Relaxed crystal structures

Y2Ir2O7 (Fd-3m), relaxed in PBEsol:
{"group": "Fd-3m", "origin": 2, "cell": {"a": 10.11}, "sites": [["Y", "16c", 0, 0, 0], ["Ir", "16d", 0.5, 0.5, 0.5], ["O", "8a", 0.125, 0.125, 0.125], ["O", "48f", 0.4129, 0.125, 0.125]]}

In2IrO6 (P321), relaxed in r2SCAN:
{"group": "P321", "cell": {"a": 8.904, "c": 4.818}, "sites": [["In", "3e", 0.3718, 0, 0], ["In", "3f", 0.7083, 0, 0.5], ["Ir", "1a", 0, 0, 0], ["Ir", "2d", "1/3", "2/3", 0.5049], ["O", "6g", 0.122, 0.916, 0.7796], ["O", "6g", 0.4096, 0.5381, 0.7292], ["O", "6g", 0.2221, 0.4607, 0.2796]]}

Tl2Pt2O7 (Fd-3m), no spin, relaxed in r2SCAN:
{"group": "Fd-3m", "origin": 2, "cell": {"a": 10.188}, "sites": [["Tl", "16c", 0, 0, 0], ["Pt", "16d", 0.5, 0.5, 0.5], ["O", "8a", 0.125, 0.125, 0.125], ["O", "48f", 0.4153, 0.125, 0.125]]}

Tl4Pt4O13 (F-43m), no spin, relaxed in r2SCAN:
{"group": "F-43m", "cell": {"a": 10.183}, "sites": [["Tl", "16e", 0.872, 0.872, 0.872], ["Pt", "16e", 0.3751, 0.3751, 0.3751], ["O", "4a", 0, 0, 0], ["O", "24f", 0.2928, 0, 0], ["O", "24g", 0.4578, 0.25, 0.25]]}
